Relaxed crystal structures

CuB2C8N8 (C2/m), relaxed in r2SCAN+rVV10:
{"group": "C2/m", "cell": {"a": 13.084, "b": 7.255, "c": 5.898, "beta": 93.91}, "sites": [["Cu", "2a", 0, 0, 0], ["B", "4i", 0.3321, 0, 0.6398], ["C", "4i", 0.2168, 0, 0.7047], ["C", "4i", 0.3364, 0, 0.3727], ["C", "8j", 0.1119, 0.3225, 0.2558], ["N", "4i", 0.1324, 0, 0.7486], ["N", "4i", 0.3382, 0, 0.1776], ["N", "8j", 0.0717, 0.1939, 0.1799]]}

Cu5C3N (P3m1), relaxed in r2SCAN+rVV10:
{"group": "P3m1", "cell": {"a": 2.485, "c": 15.011}, "sites": [["Cu", "1a", 0, 0, 0], ["Cu", "1b", "1/3", "2/3", 0.1356], ["Cu", "1c", "2/3", "1/3", 0.2741], ["Cu", "1a", 0, 0, 0.4125], ["Cu", "1b", "1/3", "2/3", 0.5498], ["C", "1b", "1/3", "2/3", 0.6846], ["C", "1c", "2/3", "1/3", 0.7157], ["C", "1c", "2/3", "1/3", 0.8185], ["N", "1a", 0, 0, 0.8555]]}

Cu6B3CN4 (P3m1), relaxed in r2SCAN+rVV10:
{"group": "P3m1", "cell": {"a": 2.502, "c": 22.427}, "sites": [["Cu", "1a", 0, 0, 0], ["Cu", "1b", "1/3", "2/3", 0.0915], ["Cu", "1c", "2/3", "1/3", 0.1834], ["Cu", "1a", 0, 0, 0.2754], ["Cu", "1b", "1/3", "2/3", 0.3677], ["Cu", "1c", "2/3", "1/3", 0.4616], ["B", "1c", "2/3", "1/3", 0.5542], ["N", "1a", 0, 0, 0.5791], ["B", "1a", 0, 0, 0.6469], ["N", "1b", "1/3", "2/3", 0.6722], ["B", "1b", "1/3", "2/3", 0.7396], ["N", "1c", "2/3", "1/3", 0.7645], ["C", "1c", "2/3", "1/3", 0.8322], ["N", "1a", 0, 0, 0.8528]]}

B3C2N5 (P3m1), relaxed in r2SCAN+rVV10:
{"group": "P3m1", "cell": {"a": 2.477, "c": 11.681}, "sites": [["N", "1a", 0, 0, 0], ["C", "1b", "1/3", "2/3", 0.0464], ["B", "1b", "1/3", "2/3", 0.1848], ["N", "1c", "2/3", "1/3", 0.2337], ["B", "1c", "2/3", "1/3", 0.3628], ["N", "1a", 0, 0, 0.412], ["B", "1a", 0, 0, 0.5412], ["N", "1b", "1/3", "2/3", 0.5893], ["C", "1b", "1/3", "2/3", 0.7207], ["N", "1c", "2/3", "1/3", 0.7593]]}

Cu4BC3N2 (P3m1), relaxed in r2SCAN+rVV10:
{"group": "P3m1", "cell": {"a": 2.483, "c": 16.334}, "sites": [["Cu", "1a", 0, 0, 0], ["Cu", "1b", "1/3", "2/3", 0.1246], ["Cu", "1c", "2/3", "1/3", 0.2511], ["Cu", "1a", 0, 0, 0.3773], ["C", "1a", 0, 0, 0.5021], ["C", "1b", "1/3", "2/3", 0.5293], ["C", "1b", "1/3", "2/3", 0.6265], ["N", "1c", "2/3", "1/3", 0.6576], ["B", "1c", "2/3", "1/3", 0.8334], ["N", "1a", 0, 0, 0.8356]]}

Cu6BC5N2 (P3m1), relaxed in r2SCAN+rVV10:
{"group": "P3m1", "cell": {"a": 2.491, "c": 22.66}, "sites": [["Cu", "1a", 0, 0, 0], ["Cu", "1b", "1/3", "2/3", 0.09], ["Cu", "1c", "2/3", "1/3", 0.1811], ["Cu", "1a", 0, 0, 0.2724], ["Cu", "1b", "1/3", "2/3", 0.364], ["Cu", "1c", "2/3", "1/3", 0.4556], ["C", "1c", "2/3", "1/3", 0.5448], ["C", "1a", 0, 0, 0.565], ["C", "1a", 0, 0, 0.6348], ["C", "1b", "1/3", "2/3", 0.6572], ["C", "1b", "1/3", "2/3", 0.7252], ["N", "1c", "2/3", "1/3", 0.748], ["B", "1c", "2/3", "1/3", 0.8779], ["N", "1a", 0, 0, 0.8792]]}

Cu6C5N (P3m1), relaxed in r2SCAN+rVV10:
{"group": "P3m1", "cell": {"a": 2.469, "c": 21.192}, "sites": [["Cu", "1a", 0, 0, 0], ["Cu", "1b", "1/3", "2/3", 0.0976], ["Cu", "1c", "2/3", "1/3", 0.1958], ["Cu", "1a", 0, 0, 0.2941], ["Cu", "1b", "1/3", "2/3", 0.3925], ["Cu", "1c", "2/3", "1/3", 0.4906], ["C", "1c", "2/3", "1/3", 0.5867], ["C", "1a", 0, 0, 0.6077], ["C", "1a", 0, 0, 0.683], ["N", "1b", "1/3", "2/3", 0.7065], ["C", "1c", "2/3", "1/3", 0.8514], ["C", "1a", 0, 0, 0.8515]]}

BC9N2 (Pm), relaxed in r2SCAN+rVV10:
{"group": "Pm", "cell": {"a": 4.192, "b": 2.434, "c": 21.374, "beta": 96.81}, "sites": [["C", "1a", 0, 0, 0], ["N", "1b", 0.1399, 0.5, 0.9762], ["B", "1b", 0.4857, 0.5, 0.9788], ["N", "1a", 0.6575, 0, 0.9841], ["N", "1a", 0.0818, 0, 0.0706], ["B", "1b", 0.1471, 0.5, 0.1032], ["C", "1b", 0.3255, 0.5, 0.1714], ["C", "1a", 0.4246, 0, 0.2009], ["C", "1a", 0.6372, 0, 0.2585], ["C", "1b", 0.7489, 0.5, 0.2862], ["C", "1b", 0.9784, 0.5, 0.3408], ["C", "1a", 0.0955, 0, 0.3677], ["C", "1a", 0.3313, 0, 0.4211], ["C", "1b", 0.4504, 0.5, 0.4478], ["C", "1b", 0.6883, 0.5, 0.5008], ["C", "1a", 0.808, 0, 0.5274], ["C", "1a", 1.0466, 0, 0.5803], ["C", "1b", 0.1664, 0.5, 0.6068], ["C", "1b", 0.4057, 0.5, 0.6597], ["C", "1a", 0.5259, 0, 0.6861], ["C", "1a", 0.7675, 0, 0.7388], ["C", "1b", 0.8886, 0.5, 0.7648], ["C", "1b", 1.1413, 0.5, 0.8168], ["N", "1a", 1.2621, 0, 0.8404]]}

B2C17N5 (Cm), relaxed in r2SCAN+rVV10:
{"group": "Cm", "cell": {"a": 41.747, "b": 2.432, "c": 4.167, "beta": 99.12}, "sites": [["C", "2a", 0, 0, 0], ["N", "2a", 0.488, 0, 0.132], ["B", "2a", 0.4859, 0, 0.4841], ["N", "2a", 0.9943, 0, 0.6572], ["N", "2a", 0.0379, 0, 0.1234], ["B", "2a", 0.5529, 0, 0.2127], ["N", "2a", 0.5853, 0, 0.4226], ["C", "2a", 0.0996, 0, 0.5365], ["C", "2a", 0.1274, 0, 0.7692], ["C", "2a", 0.6416, 0, 0.8913], ["C", "2a", 0.6693, 0, 0.1342], ["C", "2a", 0.1832, 0, 0.2583], ["C", "2a", 0.2108, 0, 0.5045], ["C", "2a", 0.7246, 0, 0.6291], ["C", "2a", 0.7521, 0, 0.8765], ["C", "2a", 0.266, 0, 1.001], ["C", "2a", 0.2935, 0, 0.2483], ["C", "2a", 0.8074, 0, 0.3722], ["C", "2a", 0.8351, 0, 0.6175], ["C", "2a", 0.3491, 0, 0.7394], ["C", "2a", 0.3774, 0, 0.9788], ["C", "2a", 0.8917, 0, 1.0957], ["C", "2a", 0.9213, 0, 0.3206], ["N", "2a", 0.4356, 0, 0.4228]]}

BC9N2 (Cm), relaxed in r2SCAN+rVV10:
{"group": "Cm", "cell": {"a": 42.646, "b": 2.435, "c": 4.188, "beta": 98.49}, "sites": [["C", "2a", 0, 0, 0], ["N", "2a", 0.4879, 0, 0.1352], ["B", "2a", 0.4892, 0, 0.4828], ["N", "2a", 0.9925, 0, 0.6551], ["N", "2a", 0.0355, 0, 0.0965], ["B", "2a", 0.5519, 0, 0.1671], ["C", "2a", 0.5861, 0, 0.3575], ["C", "2a", 0.101, 0, 0.4612], ["C", "2a", 0.1299, 0, 0.6832], ["C", "2a", 0.6439, 0, 0.7992], ["C", "2a", 0.6714, 0, 0.037], ["C", "2a", 0.1849, 0, 0.1582], ["C", "2a", 0.2118, 0, 0.4021], ["C", "2a", 0.7253, 0, 0.5251], ["C", "2a", 0.752, 0, 0.771], ["C", "2a", 0.2653, 0, 0.8946], ["C", "2a", 0.292, 0, 0.1412], ["C", "2a", 0.8054, 0, 0.265], ["C", "2a", 0.832, 0, 0.5123], ["C", "2a", 0.3453, 0, 0.6364], ["C", "2a", 0.3719, 0, 0.8858], ["C", "2a", 0.885, 0, 1.0106], ["C", "2a", 0.9113, 0, 0.2689], ["N", "2a", 0.4234, 0, 0.3916]]}

BC19N4 (Cm), relaxed in r2SCAN+U+rVV10:
{"group": "Cm", "cell": {"a": 41.966, "b": 2.424, "c": 4.195, "beta": 97.83}, "sites": [["C", "2a", 0, 0, 0], ["N", "2a", 0.4982, 0, 0.1621], ["B", "2a", 0.4876, 0, 0.5003], ["N", "2a", 0.9978, 0, 0.683], ["N", "2a", 0.061, 0, 0.1641], ["C", "2a", 0.5737, 0, 0.2832], ["C", "2a", 0.6008, 0, 0.5302], ["C", "2a", 0.1143, 0, 0.6518], ["C", "2a", 0.1414, 0, 0.8951], ["C", "2a", 0.655, 0, 1.0171], ["C", "2a", 0.682, 0, 0.2601], ["C", "2a", 0.1956, 0, 0.3823], ["C", "2a", 0.2226, 0, 0.6253], ["C", "2a", 0.7362, 0, 0.7476], ["C", "2a", 0.7633, 0, 0.9902], ["C", "2a", 0.2769, 0, 1.1121], ["C", "2a", 0.304, 0, 0.3531], ["C", "2a", 0.8178, 0, 0.4739], ["C", "2a", 0.8453, 0, 0.7097], ["C", "2a", 0.3594, 0, 0.8266], ["C", "2a", 0.3879, 0, 1.0486], ["C", "2a", 0.9027, 0, 1.1547], ["C", "2a", 0.9331, 0, 0.3399], ["N", "2a", 0.4486, 0, 0.4236]]}

BC9N2 (Cm), relaxed in r2SCAN+U+rVV10:
{"group": "Cm", "cell": {"a": 43.16, "b": 2.431, "c": 4.183, "beta": 97.88}, "sites": [["C", "2a", 0, 0, 0], ["N", "2a", 0.5012, 0, 0.1708], ["B", "2a", 0.4858, 0, 0.495], ["N", "2a", 0.9958, 0, 0.687], ["N", "2a", 0.0668, 0, 0.1277], ["C", "2a", 0.5789, 0, 0.2479], ["C", "2a", 0.6052, 0, 0.5008], ["C", "2a", 0.1182, 0, 0.6236], ["C", "2a", 0.1445, 0, 0.8691], ["C", "2a", 0.6576, 0, -0.0084], ["C", "2a", 0.684, 0, 0.2356], ["C", "2a", 0.1972, 0, 0.3579], ["C", "2a", 0.2235, 0, 0.6013], ["C", "2a", 0.7367, 0, 0.7236], ["C", "2a", 0.7631, 0, 0.9665], ["C", "2a", 0.2764, 0, 0.0883], ["C", "2a", 0.3029, 0, 0.3295], ["C", "2a", 0.8163, 0, 0.4497], ["C", "2a", 0.8434, 0, 0.6853], ["C", "2a", 0.3571, 0, 0.8004], ["C", "2a", 0.3855, 0, 0.0211], ["C", "2a", 0.9001, 0, 0.1249], ["B", "2a", 0.934, 0, 0.3145], ["N", "2a", 0.4503, 0, 0.3866]]}

BC35N2 (Cm), relaxed in r2SCAN+rVV10:
{"group": "Cm", "cell": {"a": 129.664, "b": 2.448, "c": 4.222, "beta": 92.3}, "sites": [["C", "2a", 0, 0, 0], ["N", "2a", 0.5003, 0, 0.1683], ["B", "2a", 0.4955, 0, 0.5122], ["N", "2a", 0.9989, 0, 0.692], ["N", "2a", 0.022, 0, 0.0957], ["C", "2a", 0.5259, 0, 0.2043], ["C", "2a", 0.5345, 0, 0.4322], ["C", "2a", 0.0387, 0, 0.5419], ["C", "2a", 0.0473, 0, 0.7617], ["C", "2a", 0.5516, 0, 0.8709], ["C", "2a", 0.5602, 0, 0.0888], ["C", "2a", 0.0645, 0, 0.1978], ["C", "2a", 0.0732, 0, 0.4154], ["C", "2a", 0.5775, 0, 0.5244], ["C", "2a", 0.5861, 0, 0.7419], ["C", "2a", 0.0904, 0, 0.8509], ["C", "2a", 0.099, 0, 0.0685], ["C", "2a", 0.6033, 0, 0.1775], ["C", "2a", 0.6119, 0, 0.395], ["C", "2a", 0.1162, 0, 0.504], ["C", "2a", 0.1249, 0, 0.7215], ["C", "2a", 0.6292, 0, 0.8305], ["C", "2a", 0.6378, 0, 0.0479], ["C", "2a", 0.1421, 0, 0.1569], ["C", "2a", 0.1507, 0, 0.3744], ["C", "2a", 0.655, 0, 0.4834], ["C", "2a", 0.6636, 0, 0.7009], ["C", "2a", 0.168, 0, 0.8099], ["C", "2a", 0.1766, 0, 1.0274], ["C", "2a", 0.6809, 0, 0.1364], ["C", "2a", 0.6895, 0, 0.3539], ["C", "2a", 0.1938, 0, 0.4629], ["C", "2a", 0.2024, 0, 0.6804], ["C", "2a", 0.7067, 0, 0.7894], ["C", "2a", 0.7153, 0, 1.0069], ["C", "2a", 0.2196, 0, 0.1159], ["C", "2a", 0.2283, 0, 0.3334], ["C", "2a", 0.7326, 0, 0.4425], ["C", "2a", 0.7412, 0, 0.6599], ["C", "2a", 0.2455, 0, 0.769], ["C", "2a", 0.2541, 0, 0.9865], ["C", "2a", 0.7584, 0, 0.0955], ["C", "2a", 0.767, 0, 0.313], ["C", "2a", 0.2713, 0, 0.422], ["C", "2a", 0.28, 0, 0.6395], ["C", "2a", 0.7843, 0, 0.7485], ["C", "2a", 0.7929, 0, 0.966], ["C", "2a", 0.2972, 0, 0.075], ["C", "2a", 0.3058, 0, 0.2925], ["C", "2a", 0.8101, 0, 0.4015], ["C", "2a", 0.8187, 0, 0.6189], ["C", "2a", 0.323, 0, 0.7279], ["C", "2a", 0.3317, 0, 0.9454], ["C", "2a", 0.836, 0, 0.0544], ["C", "2a", 0.8446, 0, 0.2719], ["C", "2a", 0.3489, 0, 0.3809], ["C", "2a", 0.3575, 0, 0.5983], ["C", "2a", 0.8618, 0, 0.7073], ["C", "2a", 0.8704, 0, 0.9247], ["C", "2a", 0.3747, 0, 0.0337], ["C", "2a", 0.3834, 0, 0.2512], ["C", "2a", 0.8877, 0, 0.3601], ["C", "2a", 0.8963, 0, 0.5775], ["C", "2a", 0.4006, 0, 0.6865], ["C", "2a", 0.4092, 0, 0.9038], ["C", "2a", 0.9135, 0, 1.0126], ["C", "2a", 0.9222, 0, 0.2293], ["C", "2a", 0.4265, 0, 0.3376], ["C", "2a", 0.4352, 0, 0.5524], ["C", "2a", 0.9396, 0, 0.6589], ["C", "2a", 0.9485, 0, 0.8672], ["C", "2a", 0.453, 0, 0.9679], ["C", "2a", 0.4623, 0, 0.1585], ["C", "2a", 0.9671, 0, 0.246], ["B", "2a", 0.9784, 0, 0.3967], ["N", "2a", 0.4837, 0, 0.449]]}

BC35N2 (Cm), relaxed in r2SCAN+rVV10:
{"group": "Cm", "cell": {"a": 73.111, "b": 2.453, "c": 3.688, "beta": 96.97}, "sites": [["N", "2a", 0.0021, 0, -0.4787], ["B", "2a", 0.5106, 0, -0.3615], ["N", "2a", 0.5278, 0, -0.1226], ["C", "2a", 0.0363, 0, 0], ["C", "2a", 0.0526, 0, 0.2305], ["C", "2a", 0.5612, 0, 0.3504], ["C", "2a", 0.5781, 0, -0.4225], ["C", "2a", 0.0867, 0, -0.3082], ["C", "2a", 0.1039, 0, -0.0882], ["C", "2a", 0.6127, 0, 0.021], ["C", "2a", 0.6301, 0, 0.2342], ["C", "2a", 0.1389, 0, 0.3398], ["C", "2a", 0.1565, 0, -0.452], ["C", "2a", 0.6654, 0, -0.3488], ["C", "2a", 0.683, 0, -0.1438], ["C", "2a", 0.1919, 0, -0.0419], ["C", "2a", 0.2097, 0, 0.1612], ["C", "2a", 0.7186, 0, 0.2624], ["C", "2a", 0.7363, 0, 0.4644], ["C", "2a", 0.2452, 0, -0.4348], ["C", "2a", 0.263, 0, -0.2333], ["C", "2a", 0.7719, 0, -0.1328], ["C", "2a", 0.7897, 0, 0.0684], ["C", "2a", 0.2987, 0, 0.1688], ["C", "2a", 0.3165, 0, 0.3699], ["C", "2a", 0.8254, 0, 0.4703], ["C", "2a", 0.8432, 0, -0.3286], ["C", "2a", 0.3521, 0, -0.2282], ["C", "2a", 0.3699, 0, -0.0269], ["C", "2a", 0.8788, 0, 0.0736], ["C", "2a", 0.8966, 0, 0.2754], ["C", "2a", 0.4055, 0, 0.3762], ["C", "2a", 0.4232, 0, -0.4207], ["C", "2a", 0.9321, 0, -0.319], ["C", "2a", 0.9498, 0, -0.1132], ["C", "2a", 0.4586, 0, -0.0099], ["C", "2a", 0.4763, 0, 0.2016], ["C", "2a", 0.9848, 0, 0.3058]]}

BC35N2 (Cm), relaxed in r2SCAN+rVV10:
{"group": "Cm", "cell": {"a": 126.317, "b": 2.446, "c": 4.358, "beta": 90.78}, "sites": [["B", "2a", 0.0001, 0, -0.0544], ["N", "2a", 0.4998, 0, 0.1144], ["B", "2a", 0.4999, 0, 0.4465], ["N", "2a", 0.0002, 0, 0.6146], ["N", "2a", 0.0232, 0, 0.0775], ["C", "2a", 0.527, 0, 0.1876], ["C", "2a", 0.5353, 0, 0.4167], ["C", "2a", 0.0395, 0, 0.5256], ["C", "2a", 0.0481, 0, 0.7422], ["C", "2a", 0.5523, 0, 0.8494], ["C", "2a", 0.5609, 0, 0.0631], ["C", "2a", 0.0652, 0, 0.17], ["C", "2a", 0.0738, 0, 0.3831], ["C", "2a", 0.5781, 0, 0.4899], ["C", "2a", 0.5867, 0, 0.7029], ["C", "2a", 0.091, 0, 0.8096], ["C", "2a", 0.0996, 0, 1.0225], ["C", "2a", 0.6039, 0, 0.1292], ["C", "2a", 0.6125, 0, 0.342], ["C", "2a", 0.1168, 0, 0.4487], ["C", "2a", 0.1254, 0, 0.6615], ["C", "2a", 0.6297, 0, 0.7682], ["C", "2a", 0.6382, 0, 0.9809], ["C", "2a", 0.1425, 0, 0.0876], ["C", "2a", 0.1511, 0, 0.3004], ["C", "2a", 0.6554, 0, 0.407], ["C", "2a", 0.664, 0, 0.6198], ["C", "2a", 0.1683, 0, 0.7265], ["C", "2a", 0.1769, 0, 0.9393], ["C", "2a", 0.6812, 0, 0.046], ["C", "2a", 0.6898, 0, 0.2588], ["C", "2a", 0.1941, 0, 0.3655], ["C", "2a", 0.2027, 0, 0.5783], ["C", "2a", 0.707, 0, 0.685], ["C", "2a", 0.7156, 0, 0.8979], ["C", "2a", 0.2199, 0, 1.0046], ["C", "2a", 0.2285, 0, 0.2174], ["C", "2a", 0.7328, 0, 0.3241], ["C", "2a", 0.7414, 0, 0.537], ["C", "2a", 0.2457, 0, 0.6437], ["C", "2a", 0.2542, 0, 0.8566], ["C", "2a", 0.7585, 0, 0.9633], ["C", "2a", 0.7671, 0, 0.1761], ["C", "2a", 0.2714, 0, 0.2829], ["C", "2a", 0.28, 0, 0.4957], ["C", "2a", 0.7843, 0, 0.6024], ["C", "2a", 0.7929, 0, 0.8153], ["C", "2a", 0.2972, 0, 0.922], ["C", "2a", 0.3058, 0, 0.1349], ["C", "2a", 0.8101, 0, 0.2416], ["C", "2a", 0.8187, 0, 0.4544], ["C", "2a", 0.323, 0, 0.5611], ["C", "2a", 0.3316, 0, 0.7739], ["C", "2a", 0.8359, 0, 0.8807], ["C", "2a", 0.8445, 0, 0.0935], ["C", "2a", 0.3488, 0, 0.2002], ["C", "2a", 0.3574, 0, 0.413], ["C", "2a", 0.8617, 0, 0.5197], ["C", "2a", 0.8702, 0, 0.7325], ["C", "2a", 0.3745, 0, 0.8392], ["C", "2a", 0.3831, 0, 0.052], ["C", "2a", 0.8874, 0, 0.1587], ["C", "2a", 0.896, 0, 0.3715], ["C", "2a", 0.4003, 0, 0.4783], ["C", "2a", 0.4089, 0, 0.6911], ["C", "2a", 0.9132, 0, 0.7979], ["C", "2a", 0.9218, 0, 0.0108], ["C", "2a", 0.4261, 0, 0.1175], ["C", "2a", 0.4347, 0, 0.3305], ["C", "2a", 0.939, 0, 0.4373], ["C", "2a", 0.9476, 0, 0.6507], ["C", "2a", 0.4519, 0, 0.7579], ["C", "2a", 0.4604, 0, -0.0259], ["C", "2a", 0.9646, 0, 0.0828], ["C", "2a", 0.9729, 0, 0.3112], ["N", "2a", 0.4767, 0, 0.4212]]}
